Relaxed structures: InAs0.5P0.5/In0.625Al0.375P on InP(001)

Each layer is strained to the substrate's lattice, and an alloy is one quasirandom cell.

A superlattice of the two layers (Al7As14In41P34), relaxed in r2SCAN:
96
Lattice="8.3226 0 0 0 8.3226 0 0 0 34.8971" pbc="T T T"
In 4.146 0.001 0.789
In 0.049 4.172 0.831
In 4.116 4.161 0.83
In 0.014 8.309 0.757
P 2.086 4.173 2.34
As 6.241 4.171 2.336
As 2.073 8.314 2.35
As 6.248 8.311 2.321
In 2.079 2.131 3.834
In 6.246 2.076 3.873
In 2.114 6.193 3.87
In 6.206 6.245 3.909
As 0.015 2.098 5.416
As 4.149 2.094 5.41
As 0.012 6.226 5.411
P 4.146 6.224 5.391
In 4.162 4.21 6.939
In 0.049 8.321 6.946
In 4.116 8.27 6.889
In 8.321 4.164 6.996
P 2.096 4.176 8.427
P 6.226 4.179 8.43
P 2.1 8.305 8.427
As 6.227 8.307 8.426
In 2.123 2.079 9.864
In 6.199 2.126 9.914
In 2.081 6.241 9.911
In 6.245 6.199 9.961
As 0.016 2.084 11.41
P 4.144 2.094 11.392
P 0.018 6.233 11.402
P 4.146 6.227 11.389
In 4.16 8.32 12.824
In 0.053 4.209 12.927
In 4.113 4.162 12.868
In -0.001 8.269 12.915
P 2.104 4.179 14.41
As 6.224 4.177 14.395
As 2.118 8.302 14.432
As 6.202 8.3 14.436
In 2.108 2.132 15.901
In 6.215 2.095 15.947
In 2.158 6.185 15.96
In 6.163 6.217 16.005
As 0.015 2.081 17.439
As 0.014 6.241 17.436
As 4.145 2.184 17.531
P 4.145 6.137 17.551
Al 4.15 4.203 18.933
In 4.142 8.288 18.942
In 0.008 4.165 18.985
In 0.019 8.32 18.988
P 2.207 4.171 20.317
P 6.114 4.172 20.277
P 2.093 8.318 20.447
P 6.229 8.319 20.391
In 2.133 2.123 21.841
In 6.193 2.12 21.784
In 6.201 6.209 21.799
In 2.125 6.205 21.857
P 8.299 2.196 23.21
P 8.299 6.131 23.229
P 4.19 2.083 23.352
P 4.19 6.243 23.357
Al 8.281 4.159 24.543
Al 4.199 0.002 24.574
In 8.272 0.006 24.555
Al 4.198 4.162 24.562
P 2.077 4.161 25.685
P 2.185 0.002 25.807
P 6.24 4.161 25.87
P 6.123 0.002 25.989
In 2.12 2.121 27.19
Al 6.207 2.117 27.189
In 2.12 6.203 27.188
Al 6.207 6.207 27.188
P 8.218 2.081 28.456
P 8.218 6.242 28.456
P 4.273 2.2 28.586
P 4.272 6.124 28.588
In 4.21 0.003 29.922
In 8.274 0 29.914
Al 4.205 4.16 29.947
In 8.28 4.162 29.912
P 2.175 4.159 31.222
P 2.078 0.002 31.306
P 6.146 4.159 31.324
P 6.245 0.003 31.426
In 2.094 2.103 32.742
In 2.102 6.22 32.734
In 6.232 2.113 32.829
In 6.225 6.21 32.82
P 0.028 2.108 34.236
P 0.028 6.212 34.213
P 4.136 2.093 34.255
P 4.136 6.23 34.255
